Relaxed crystal structures

SrReO3 (Pnma), relaxed in r2SCAN:
{"group": "Pnma", "cell": {"a": 5.588, "b": 7.923, "c": 5.625}, "sites": [["Sr", "4c", 0.0158, 0.25, 0.4979], ["Re", "4a", 0, 0, 0], ["O", "4c", 0.4947, 0.25, 0.5488], ["O", "8d", 0.2261, 0.5254, 0.7264]]}

CaReO3 (Pnma), relaxed in r2SCAN:
{"group": "Pnma", "cell": {"a": 5.588, "b": 7.748, "c": 5.406}, "sites": [["Ca", "4c", 0.0543, 0.25, 0.4863], ["Re", "4a", 0, 0, 0], ["O", "4c", 0.471, 0.25, 0.5943], ["O", "8d", 0.2046, 0.548, 0.7006]]}

LaWO3 (Pnma), relaxed in r2SCAN:
{"group": "Pnma", "cell": {"a": 5.884, "b": 8.033, "c": 5.562}, "sites": [["La", "4c", 0.0569, 0.25, 0.4869], ["W", "4a", 0, 0, 0], ["O", "4c", 0.4693, 0.25, 0.5895], ["O", "8d", 0.2055, 0.5454, 0.6992]]}

PbReO3 (Imma), relaxed in r2SCAN:
{"group": "Imma", "cell": {"a": 5.623, "b": 7.949, "c": 5.702}, "sites": [["Pb", "4e", 0, 0.25, 0.493], ["Re", "4a", 0, 0, 0], ["O", "4e", 0, 0.25, 0.947], ["O", "8g", 0.25, 0.0308, 0.25]]}

SrReO3 (Imma), relaxed in r2SCAN:
{"group": "Imma", "cell": {"a": 5.588, "b": 7.908, "c": 5.658}, "sites": [["Sr", "4e", 0, 0.25, 0.4969], ["Re", "4a", 0, 0, 0], ["O", "4e", 0, 0.25, 0.9443], ["O", "8g", 0.25, 0.0292, 0.25]]}
